Relaxed structures: Fm-3m Xe(100) on F-43m GaSb(100)

2 cells of Xe(100) on 2 of GaSb(100), with [010] along [001]; the film is strained by −0.2% and −0.2% in the plane and +0.9% along its normal. The learned potential PET-MAD placed the film on the substrate, for up to three pairs of terminations. DFT then relaxed up to 6 Å on each side of the interface, with the rest of the substrate held and the rest of the film rigid, and the same atoms of each slab alone.

The interface (Ga16Sb16Xe12), relaxed in r2SCAN+rVV10:
44
Lattice="4.3202 4.3202 0 -4.3202 4.3202 0 0 0 56" pbc="T T F"
Ga -4.312 4.32 7.549
Sb -1.821 4.32 7.664
Sb 1.836 4.323 7.669
Ga -2.161 2.16 9.274
Ga 2.159 2.159 9.271
Sb 0 2.151 10.845
Sb -0.001 6.491 10.845
Ga 0 0 12.364
Ga 0 4.32 12.364
Sb -2.16 4.32 13.892
Sb 2.16 4.32 13.892
Ga -2.16 2.16 15.419
Ga 2.16 2.16 15.419
Sb 0 2.16 16.947
Sb 0 6.48 16.947
Ga 0 0 18.474
Ga 0 4.32 18.474
Sb -2.16 4.32 20.001
Sb 2.16 4.32 20.001
Ga -2.16 2.16 21.529
Ga 2.16 2.16 21.529
Sb 0 2.16 23.056
Sb 0 6.48 23.056
Ga 0 0 24.584
Ga 0 4.32 24.584
Sb -2.154 4.321 26.11
Sb 2.153 4.321 26.11
Ga 2.159 2.161 27.665
Ga 2.159 6.481 27.665
Sb -0.001 1.82 29.3
Sb -0.001 6.823 29.301
Ga -0.001 4.321 29.423
Xe -2.162 4.337 32.736
Xe 2.152 4.336 32.731
Xe -0.008 2.179 35.858
Xe -0.008 6.5 35.861
Xe -2.166 4.341 38.949
Xe 2.154 4.341 38.949
Xe -0.006 2.181 42.036
Xe -0.006 6.502 42.036
Xe -2.177 4.327 45.183
Xe 2.143 4.327 45.183
Xe -0.03 2.199 48.328
Xe -0.03 6.519 48.328

The strained slab of Fm-3m Xe(100) alone (Xe12), relaxed in r2SCAN+rVV10:
12
Lattice="4.3202 4.3202 0 -4.3202 4.3202 0 0 0 28.8" pbc="T T F"
Xe 2.135 4.343 6.547
Xe -2.181 4.352 6.558
Xe -0.02 2.192 9.733
Xe -0.018 6.508 9.72
Xe -2.162 4.348 12.873
Xe 2.158 4.348 12.873
Xe -0.002 2.188 15.96
Xe -0.002 6.508 15.96
Xe -2.173 4.334 19.107
Xe 2.147 4.334 19.107
Xe -0.026 2.206 22.253
Xe -0.026 6.526 22.253

The interface (Ga16Sb16Xe12), relaxed in r2SCAN+rVV10:
44
Lattice="4.3202 4.3202 0 -4.3202 4.3202 0 0 0 57.6" pbc="T T F"
Sb 2.071 4.321 6.77
Ga 2.164 2.728 8.755
Ga 2.168 5.904 8.758
Sb 0.003 2.159 10.178
Sb 0.004 6.491 10.175
Ga -4.298 4.324 11.73
Ga -0.023 4.326 11.719
Sb -2.16 4.32 13.259
Sb 2.16 4.32 13.259
Ga -2.16 2.16 14.786
Ga 2.16 2.16 14.786
Sb 0 2.16 16.314
Sb 0 6.48 16.314
Ga 0 0 17.841
Ga 0 4.32 17.841
Sb -2.16 4.32 19.368
Sb 2.16 4.32 19.368
Ga -2.16 2.16 20.896
Ga 2.16 2.16 20.896
Sb 0 2.16 22.423
Sb 0 6.48 22.423
Ga 0 0 23.951
Ga 0 4.32 23.951
Sb -2.16 4.32 25.478
Sb 2.16 4.32 25.478
Ga 2.16 2.172 27.012
Ga 2.158 6.469 27.002
Sb -0.008 2.154 28.557
Sb 0.005 6.474 28.559
Ga -3.745 4.314 29.99
Ga -0.583 4.312 29.987
Sb -2.163 4.398 31.973
Xe -0.003 2.214 35.124
Xe -0.003 6.537 35.122
Xe -2.167 4.39 38.271
Xe 2.153 4.391 38.272
Xe -0.007 2.239 41.382
Xe -0.007 6.559 41.382
Xe -2.167 4.399 44.469
Xe 2.153 4.399 44.469
Xe -0.018 2.225 47.616
Xe -0.018 6.545 47.616
Xe -2.191 4.417 50.762
Xe 2.13 4.417 50.762
